Relaxed surfaces of MgCr2O4 (Fd-3m)

Miller indices refer to the conventional cell with roughly a = 8.3 Å. A slab's termination, or an adsorbate's site, needn't be the most stable one. Unless it was free, the lattice is the bulk crystal's, which may come from another functional.

A (100) slab (16 Cr, 8 Mg and 32 O atoms, net moment 1.8 μB), relaxed in r2SCAN+U with the first 25 atoms held:
56
Lattice="5.8912 0 0 0 5.8912 0 0 0 30.1207" pbc="T T F"
Cr 0 2.936 11.446
Cr 2.946 2.955 11.446
O 1.479 1.597 11.546
O 1.467 4.294 11.546
Mg 4.418 0 12.493
O 2.821 2.939 13.441
O 0.125 2.952 13.441
Cr 1.463 1.473 13.54
Cr 1.482 4.418 13.54
O 2.821 0.006 13.639
O 0.125 5.885 13.639
Mg 4.418 2.946 14.587
O 1.479 1.348 15.534
O 1.467 4.543 15.534
Cr 0 0.01 15.633
Cr 2.946 5.882 15.633
O 4.412 1.348 15.733
O 4.425 4.543 15.733
Mg 1.473 2.946 16.68
O 3.07 0.006 17.628
O 5.767 5.885 17.628
Cr 4.428 1.473 17.727
Cr 4.409 4.418 17.727
O 3.07 2.939 17.826
O 5.767 2.952 17.826
O 1.412 1.239 7.268
O 1.418 4.645 7.26
Cr 2.92 0 7.39
O 4.468 1.247 7.405
O 4.495 4.64 7.418
Cr 0.03 5.88 7.422
Mg 1.459 2.943 8.199
O 3.091 0.005 9.297
Cr 4.437 1.497 9.348
Cr 4.408 4.391 9.347
O 5.765 5.88 9.31
O 3.057 2.937 9.447
O 5.782 2.955 9.465
Mg 1.49 0 10.414
O 4.411 1.605 11.364
O 4.421 4.287 11.362
Mg 1.474 5.857 18.748
O 4.412 1.621 19.681
O 1.48 1.572 19.803
Cr 0.031 2.881 19.802
Cr 2.919 2.906 19.815
O 1.465 4.25 19.916
O 4.425 4.282 19.87
Mg 4.432 0.218 20.918
O 0.138 2.827 21.838
O 2.839 2.817 21.844
Cr 1.491 4.307 21.826
Cr 1.485 1.236 22.032
O 0.052 5.578 22.086
O 2.925 5.58 22.085
Mg 4.434 3.938 22.154

A (311) slab (40 Cr, 20 Mg and 80 O atoms, net moment 2 μB), relaxed in r2SCAN+U:
140
Lattice="10.2387 0 0 -3.4592 11.2947 0 0 0 26.8859" pbc="T T F"
Cr 4.317 9.103 7.397
O 5.959 8.152 7.705
O 8.054 2.516 7.76
O 7.3 5.239 7.764
O 5.201 10.657 7.772
O 2.705 2.334 7.872
O 0.988 7.926 7.859
O 1.805 5.12 8.02
O 0.071 10.796 7.975
Mg 0.919 1.854 8.278
Mg -0.8 7.378 8.253
Cr 8.358 4.062 8.43
Cr 1.618 9.705 8.45
Cr 4.18 1.282 8.526
Cr 3.366 4.002 8.547
Cr 2.403 6.84 8.518
Cr 6.744 9.727 8.493
Mg 6.013 6.405 8.641
Mg 7.682 0.843 8.666
O 4.948 3 8.947
O 3.279 8.666 8.877
O 5.842 0.204 9.049
O 4.126 5.844 9.033
O 0.857 0.102 9.11
O -1.838 8.794 9.095
O -0.086 3.228 9.168
O -0.806 5.702 9.195
Cr -0.877 10.485 9.637
Cr 0.861 4.843 9.713
O 3.489 0.86 10.274
O 7.81 3.86 10.268
O 2.572 3.971 10.301
O 1.812 6.547 10.307
O 6.1 9.507 10.284
O 0.797 9.614 10.271
O 8.631 1.03 10.431
O 6.904 6.673 10.435
Mg 5.937 3.293 10.569
Mg 4.231 8.951 10.616
Cr -0.854 2.812 10.949
Cr -1.716 5.608 10.947
Cr 3.469 5.636 10.934
Cr -2.57 8.44 10.947
Cr -3.446 11.276 10.937
Cr 1.7 11.272 10.924
Mg 2.589 2.278 11.292
Mg 0.839 7.948 11.291
O -1.824 10.225 11.421
O -0.092 4.575 11.473
O 0.717 1.736 11.571
O -1.012 7.373 11.576
O 3.314 10.342 11.641
O 6.002 1.638 11.655
O 5.065 4.701 11.654
O 4.288 7.298 11.658
Cr 7.703 0.74 12.17
Cr 5.988 6.386 12.179
O 6.908 8.071 12.747
O 5.951 11.153 12.735
O 8.626 2.413 12.753
O 2.744 5.402 12.792
O 7.677 5.506 12.756
O 1 11.048 12.792
O 3.534 2.563 12.973
O 1.801 8.209 12.969
Mg 0.884 4.852 13.148
Mg -0.862 10.497 13.123
Cr 0.038 1.52 13.443
Cr -1.688 7.169 13.446
Cr 5.149 1.504 13.462
Cr 4.298 4.341 13.464
Cr 3.422 7.156 13.46
Cr 2.553 9.99 13.466
Mg 7.706 3.821 13.77
Mg 5.972 9.474 13.761
O 6.788 0.47 13.931
O 5.061 6.123 13.936
O 1.669 0.604 14.147
O 5.848 3.266 14.118
O 4.112 8.916 14.112
O 0.898 3.172 14.169
O -0.063 6.248 14.157
O -0.827 8.823 14.156
Cr 2.601 2.273 14.714
Cr 0.865 7.928 14.712
O 9.587 1.286 15.309
O 4.301 1.392 15.273
O 3.523 3.963 15.272
O 7.861 6.943 15.307
O 2.567 7.035 15.262
O 1.785 9.61 15.273
O 6.95 9.756 15.434
O 8.671 4.103 15.463
Mg 7.722 0.741 15.622
Mg 6.011 6.385 15.619
Cr 0.919 0.234 15.968
Cr 0.044 3.035 15.966
Cr 5.145 3.053 15.978
Cr -0.82 5.89 15.967
Cr -1.685 8.7 15.964
Cr 3.406 8.697 15.972
Mg 2.628 5.372 16.291
Mg 0.91 11.026 16.354
O 1.681 2.016 16.461
O -0.05 7.659 16.461
O 6.797 2.147 16.64
O 0.749 4.81 16.601
O 5.047 7.771 16.623
O 4.289 10.355 16.633
O -0.97 10.459 16.616
O 6.028 4.716 16.657
Cr 7.739 3.81 17.228
Cr 6.007 9.468 17.196
O -2.568 8.612 17.731
O -3.314 11.1 17.74
O -0.801 2.917 17.781
O -1.591 5.505 17.776
O 4.48 2.842 17.88
O 2.747 8.453 17.884
O 5.381 0.028 17.967
O 3.651 5.669 17.984
Mg 2.599 2.245 18.245
Mg 0.832 7.949 18.252
Cr 6.125 1.746 18.403
Cr 0.089 4.61 18.4
Cr 5.306 4.631 18.44
Cr 4.472 7.47 18.42
Cr 3.488 10.294 18.387
Cr -1.503 10.294 18.46
Mg 9.391 1.178 18.65
Mg 7.699 6.94 18.677
O 6.805 3.551 18.915
O 5.072 9.209 18.896
O 7.598 0.688 19.039
O 2.258 0.548 19.117
O 5.91 6.366 19.057
O -0.422 9.141 19.125
O 1.572 3.665 19.16
O 0.737 6.21 19.204
Cr 2.418 5.324 19.395

A (310) slab (32 Cr, 16 Mg and 64 O atoms, net moment 0.5 μB), relaxed in r2SCAN+U with the first 42 atoms held:
112
Lattice="8.374 0 0 0 13.1731 0 0 0 24.3754" pbc="T T F"
O 4.286 0.767 10.506
O 4.088 7.359 10.517
O 8.275 0.544 10.618
Cr 6.281 0.663 10.576
O 0.099 7.137 10.629
Cr 2.094 7.241 10.559
O 6.181 2.585 11.112
O 2.193 9.16 11.118
Cr 4.187 2.626 11.23
Mg 5.234 5.928 11.226
Cr 4.187 9.23 11.222
Mg 3.14 12.514 11.226
O 2.193 2.696 11.335
O 6.181 9.271 11.34
O 0.099 4.719 11.823
O 8.275 11.311 11.835
O 4.088 4.496 11.935
Cr 2.094 4.615 11.893
O 4.286 11.089 11.946
Cr 6.281 11.193 11.876
O 1.994 6.536 12.429
O 6.38 13.112 12.435
Cr 0 0.009 12.539
Mg 7.327 3.293 12.543
Cr 0 6.578 12.548
Mg 1.047 9.88 12.543
O 1.994 0.05 12.658
O 6.38 6.648 12.652
O 4.286 8.671 13.141
Cr 2.094 1.972 13.194
O 4.088 2.09 13.152
Cr 6.281 8.567 13.211
O 0.099 1.867 13.263
O 8.275 8.448 13.252
O 6.181 10.488 13.747
O 2.193 3.891 13.752
Mg 5.234 0.659 13.861
Cr 4.187 3.96 13.856
Mg 3.14 7.245 13.861
Cr 4.187 10.53 13.865
O 6.181 4.002 13.975
O 2.193 10.6 13.969
O 1.831 4.535 7.105
O 6.533 11.119 7.099
Cr 0.032 4.124 7.419
O 6.43 4.075 7.416
O 1.904 10.623 7.415
Cr 8.318 10.727 7.434
Mg 1.68 6.39 7.686
Mg 6.664 12.97 7.722
O 4.204 6.065 7.919
O 4.155 12.654 7.928
O 8.166 5.961 8.009
O 0.189 12.514 8.012
Cr 2.195 12.491 8.042
Cr 6.164 5.929 8.056
O 2.26 1.193 8.502
Mg 3.214 4.453 8.474
O 6.11 7.82 8.491
Mg 5.141 11.032 8.466
Cr 4.145 1.256 8.677
O 6.161 1.362 8.671
Cr 4.231 7.815 8.685
O 2.207 7.945 8.662
Cr 6.291 3.27 9.197
O 8.291 3.401 9.207
Cr 2.083 9.846 9.213
O 0.069 9.984 9.178
O 4.303 3.135 9.293
O 4.059 9.711 9.278
O 6.365 5.185 9.815
O 2.004 11.77 9.81
Mg 1.078 1.943 9.879
O 1.986 5.347 9.917
Cr 8.355 5.292 9.942
Mg 7.292 8.517 9.884
O 6.388 11.944 9.899
Cr 0.015 11.863 9.963
O 8.299 6.051 14.447
O 0.08 12.633 14.429
O 4.298 5.822 14.548
Cr 6.327 5.932 14.543
O 4.075 12.398 14.528
Cr 2.053 12.529 14.566
O 2.005 1.288 15.067
O 6.377 7.862 15.078
Mg 1.006 4.591 15.239
Mg 7.363 11.194 15.246
Cr 8.361 1.35 15.267
O 6.348 1.405 15.285
Cr 0.015 7.957 15.256
O 2.033 7.97 15.3
O 8.21 3.198 15.773
O 4.299 3.396 15.793
Cr 6.357 3.367 15.773
O 0.16 9.794 15.768
Cr 2.024 9.957 15.757
O 4.073 9.971 15.796
O 6.146 5.207 16.333
O 2.221 11.768 16.338
Mg 3.309 1.824 16.384
Cr 4.21 5.313 16.41
Mg 5.07 8.414 16.388
Cr 4.178 11.921 16.4
O 2.287 5.205 16.569
O 6.075 11.766 16.577
Cr 6.379 0.389 16.94
Cr 2.015 6.976 16.954
O 8.087 0.806 17.087
O 0.312 7.373 17.054
O 4.38 0.479 17.169
O 3.987 7.063 17.176

A (331) slab (48 Cr, 24 Mg and 96 O atoms), relaxed in r2SCAN+U:
168
Lattice="5.8912 0 0 0 25.8035 0 0 0 26.4592" pbc="T T F"
O 2.94 21.87 7.264
Cr 2.953 23.859 7.739
O 2.937 25.586 7.817
O 5.881 0.207 7.931
Mg 0.063 5.551 8.046
O 2.84 13.11 7.955
Mg 2.982 18.426 7.96
O 4.519 19.517 8.044
O 1.599 6.688 8.06
O 4.413 6.669 8.071
O 1.435 19.495 8.066
Cr 1.597 21.311 8.519
Cr 4.309 21.323 8.496
Cr 5.887 1.794 8.584
Cr 2.91 14.726 8.583
Cr 4.426 8.444 8.734
Cr 1.487 8.45 8.709
O 1.354 10.3 8.947
O 2.953 16.776 8.946
O 1.561 23.311 8.947
O 0.023 3.868 8.955
O 4.44 10.321 8.96
O 4.327 23.308 8.959
O 2.952 4.137 9.068
Mg 2.896 11.517 9.079
O 5.885 17.062 9.087
Mg 5.89 24.508 9.13
Cr 2.994 6.05 9.312
Cr 0.02 19.018 9.31
Mg 2.955 0.66 9.528
O 0.004 21.011 9.678
O 2.969 8.023 9.838
Mg 0 13.655 9.8
O 1.376 1.779 9.924
O 4.531 1.781 9.943
O 5.886 8.296 9.914
O 1.569 14.715 9.931
O 4.302 14.698 9.889
O 2.963 21.211 9.883
Cr 1.508 3.727 10.32
Cr 4.419 3.732 10.305
Cr 5.85 10.254 10.325
Cr 1.457 16.683 10.308
Cr 4.441 16.67 10.319
Cr 2.933 23.131 10.411
O 1.603 5.679 10.758
O 4.314 5.666 10.788
O 1.347 18.593 10.819
O 4.532 18.594 10.795
O 5.885 12.133 10.923
O 2.955 25.036 10.942
O 2.925 12.317 10.971
O 5.888 25.218 10.996
Mg 2.942 19.671 11.125
Mg 0.009 6.725 11.166
Cr 0.019 1.384 11.357
Cr 2.949 14.286 11.353
Mg 5.888 21.75 11.501
O 0.009 3.342 11.638
Mg 2.938 8.898 11.634
O 2.943 16.241 11.626
O 2.966 3.543 11.679
O 0.005 16.442 11.682
O 1.33 9.993 11.806
O 4.538 9.99 11.836
O 1.587 22.872 11.84
O 4.298 22.875 11.831
Cr 2.945 5.448 12.231
Cr 5.874 18.358 12.241
Cr 1.473 11.912 12.283
Cr 4.393 11.917 12.266
Cr 1.47 24.828 12.267
Cr 4.426 24.824 12.285
O 1.587 13.864 12.727
O 4.293 13.861 12.738
O 1.358 0.953 12.769
O 4.55 0.956 12.757
O 2.953 7.366 12.84
O 5.886 20.278 12.838
O 5.887 7.576 12.904
O 2.929 20.461 12.911
Mg 2.954 2.092 12.997
Mg 5.886 14.999 13.026
Cr 0.004 9.547 13.221
Cr 2.949 22.434 13.238
Mg 2.94 16.981 13.433
Mg 0.009 4.085 13.462
O 5.874 11.52 13.547
O 2.94 11.702 13.621
O 2.942 24.405 13.555
O 0.008 24.615 13.619
O 1.604 5.221 13.702
O 4.303 5.224 13.69
O 1.347 18.12 13.72
O 4.533 18.116 13.732
Cr 5.89 0.729 14.228
Cr 1.48 7.156 14.174
Cr 4.416 7.153 14.192
Cr 2.928 13.622 14.218
Cr 1.448 20.064 14.193
Cr 4.418 20.069 14.176
O 1.353 9.105 14.628
O 4.533 9.109 14.619
O 1.592 21.991 14.623
O 4.276 21.987 14.653
O 0.02 2.634 14.78
O 2.955 2.835 14.821
O 2.951 15.538 14.776
O 5.889 15.739 14.833
Mg 5.884 23.083 14.825
Mg 2.942 10.23 14.958
Cr 2.964 4.793 15.102
Cr 0.004 17.695 15.106
Mg 5.887 12.309 15.333
Mg 2.954 25.255 15.293
O 2.942 6.762 15.463
O 0.009 6.945 15.517
O 5.87 19.663 15.488
O 2.939 19.847 15.536
O 4.293 13.388 15.639
O 1.368 0.511 15.671
O 4.548 0.498 15.701
O 1.586 13.387 15.664
Cr 5.879 8.85 16.048
Cr 4.453 2.45 16.138
Cr 1.496 15.311 16.14
Cr 2.904 21.727 16.134
Cr 1.473 2.445 16.154
Cr 4.403 15.297 16.151
O 1.585 4.396 16.516
O 4.321 4.398 16.535
O 4.515 17.265 16.527
O 2.939 23.685 16.544
O 0.017 10.77 16.576
O 1.357 17.283 16.57
O 0.023 23.958 16.62
Mg 2.946 18.326 16.659
O 2.95 10.969 16.781
Mg 0.009 5.517 16.932
Cr 0.048 0.128 17.146
Cr 2.965 12.962 17.149
Mg 2.944 7.473 17.328
O 0.006 2.04 17.391
O 2.939 14.919 17.371
Mg 5.841 20.463 17.38
O 2.968 2.309 17.504
O 1.381 8.673 17.5
O 4.506 8.669 17.512
O 0.008 15.205 17.513
O 1.493 21.66 17.499
O 4.299 21.68 17.512
Cr 1.479 23.537 17.725
Cr 4.432 23.53 17.75
Cr 2.941 4.383 17.875
Cr 4.542 10.669 17.94
Cr 5.855 17.254 17.876
Cr 1.363 10.657 17.963
Mg 3.008 0.626 18.413
O 1.573 12.464 18.415
O 4.38 12.485 18.392
O 1.466 25.311 18.388
O 4.544 25.292 18.399
O 2.937 5.97 18.528
Mg 0.036 13.554 18.499
O 5.782 18.871 18.504
O 5.884 6.395 18.642
Cr 0.008 8.121 18.72
O 5.885 10.111 19.195

A (100) slab (32 Cr, 16 Mg and 64 O atoms), relaxed in r2SCAN+U with the first 54 atoms held:
112
Lattice="5.8912 0 0 0 11.7824 0 0 0 31.068" pbc="T T F"
O 2.939 3.07 12.294
O 2.952 5.767 12.294
O 2.939 8.961 12.294
O 2.952 11.658 12.294
Cr 1.473 4.428 12.394
Cr 4.418 4.409 12.394
Cr 1.473 10.319 12.394
Cr 4.418 10.3 12.394
O 0.006 3.07 12.493
O 5.885 5.767 12.493
O 0.006 8.961 12.493
O 5.885 11.658 12.493
Mg 2.946 1.473 13.441
Mg 2.946 7.364 13.441
O 1.348 4.412 14.388
O 4.543 4.425 14.388
O 1.348 10.303 14.388
O 4.543 10.316 14.388
Cr 0.01 0 14.487
Cr 5.882 2.946 14.487
Cr 0.01 5.891 14.487
Cr 5.882 8.837 14.487
O 1.348 1.479 14.587
O 4.543 1.467 14.587
O 1.348 7.37 14.587
O 4.543 7.358 14.587
Mg 2.946 4.418 15.534
Mg 2.946 10.31 15.534
O 5.885 0.125 16.481
O 0.006 2.821 16.481
O 5.885 6.016 16.481
O 0.006 8.712 16.481
Cr 1.473 1.463 16.581
Cr 4.418 1.482 16.581
Cr 1.473 7.354 16.581
Cr 4.418 7.374 16.581
O 2.952 0.125 16.68
O 2.939 2.821 16.68
O 2.952 6.016 16.68
O 2.939 8.712 16.68
Mg 0 4.418 17.628
Mg 0 10.31 17.628
O 1.597 1.479 18.575
O 4.294 1.467 18.575
O 1.597 7.37 18.575
O 4.294 7.358 18.575
Cr 2.936 0 18.674
Cr 2.955 2.946 18.674
Cr 2.936 5.891 18.674
Cr 2.955 8.837 18.674
O 1.597 4.412 18.774
O 4.294 4.425 18.774
O 1.597 10.303 18.774
O 4.294 10.316 18.774
Mg 4.054 10.32 7.936
O 5.673 0.026 8.087
O 5.68 8.828 8.091
O 5.845 2.692 8.173
O 5.838 6.16 8.175
O 2.904 0.079 8.306
Cr 1.346 1.411 8.317
Cr 4.375 1.5 8.317
O 2.816 2.676 8.331
O 2.838 6.175 8.338
Cr 1.348 7.428 8.315
Cr 4.375 7.368 8.327
O 2.896 8.777 8.304
Mg 5.863 4.425 9.085
Mg 0.264 10.317 9.257
O 1.556 1.415 10.232
O 4.253 1.472 10.23
O 1.566 7.442 10.227
O 4.259 7.352 10.241
Cr 2.946 0.009 10.319
Cr 2.905 2.969 10.261
Cr 2.882 5.869 10.27
Cr 2.975 8.835 10.318
O 4.344 10.32 10.311
O 1.536 4.412 10.393
O 4.261 4.425 10.37
O 1.676 10.304 10.46
Mg 5.855 1.491 11.363
Mg 5.865 7.347 11.363
Mg 0 1.473 19.704
Mg 0 7.364 19.72
O 2.939 3.126 20.691
Cr 4.411 4.425 20.748
O 2.955 5.792 20.674
O 2.936 8.936 20.674
Cr 1.48 10.303 20.749
O 2.952 11.602 20.691
O 0.009 3.074 20.821
Cr 1.484 4.449 20.752
Cr 4.408 10.279 20.752
O 5.882 11.654 20.821
O 5.882 5.766 20.864
O 0.01 8.962 20.864
Mg 2.946 7.364 21.951
Mg 2.949 0.028 22.71
Cr 0.004 0.096 22.717
Mg 2.942 2.918 22.71
Cr 5.887 2.85 22.717
O 1.344 4.281 22.744
O 4.545 4.289 22.744
O 1.346 10.439 22.744
O 4.547 10.447 22.743
Cr 0.007 5.921 22.769
Cr 5.884 8.807 22.769
O 1.248 7.368 22.916
O 4.643 7.36 22.916
O 1.431 1.474 22.996
O 4.46 1.472 22.996
